Relaxed structures: P-3m1 MgI2(0001) on P-3m1 Ge2As2Te5(0001)

1 cell of MgI2(0001) on 1 of Ge2As2Te5(0001), with [1-210] along [11-20]; the film is strained by −1.1% and −1.1% in the plane and +0.8% along its normal. The learned potential PET-MAD placed the film on the substrate, for up to three pairs of terminations. DFT then relaxed up to 6 Å on each side of the interface, with the rest of the substrate held and the rest of the film rigid, and the same atoms of each slab alone.

The interface (4 As, 4 Ge, 6 I, 3 Mg and 10 Te atoms), relaxed in r2SCAN+rVV10:
27
Lattice="4.111 0 0 -2.0555 3.5602 0 0 0 64.8" pbc="T T F"
Te 2.057 1.187 6.81
As 0.001 0.002 8.375
Te 0.004 2.375 10.201
Ge 2.055 1.187 11.899
Te 0 0 13.672
Ge 0 2.373 15.446
Te 2.055 1.187 17.147
As 0 0 19.013
Te 0 2.373 20.547
Te 2.055 1.187 23.682
As 0 0 25.216
Te 0 2.373 27.083
Ge 2.055 1.187 28.784
Te 0 0 30.557
Ge 0 2.373 32.331
Te 2.068 1.182 34.047
As 4.104 0.007 35.894
Te 0.008 2.375 37.43
I -0.002 0.062 40.904
Mg -0.003 2.438 42.586
I 2.052 1.253 44.267
I -0.006 0.1 47.799
Mg -0.006 2.474 49.478
I 2.05 1.287 51.157
I -0.004 0.096 54.679
Mg -0.003 2.468 56.354
I 2.052 1.284 58.023

The strained slab of P-3m1 MgI2(0001) alone (6 I and 3 Mg atoms), relaxed in r2SCAN+rVV10:
9
Lattice="4.111 0 0 -2.0555 3.5602 0 0 0 30.24" pbc="T T F"
I -0.007 0.108 6.576
Mg -0.008 2.482 8.249
I 2.048 1.296 9.923
I -0.006 0.11 13.44
Mg -0.006 2.484 15.119
I 2.049 1.297 16.798
I -0.005 0.106 20.32
Mg -0.003 2.478 21.995
I 2.052 1.294 23.664
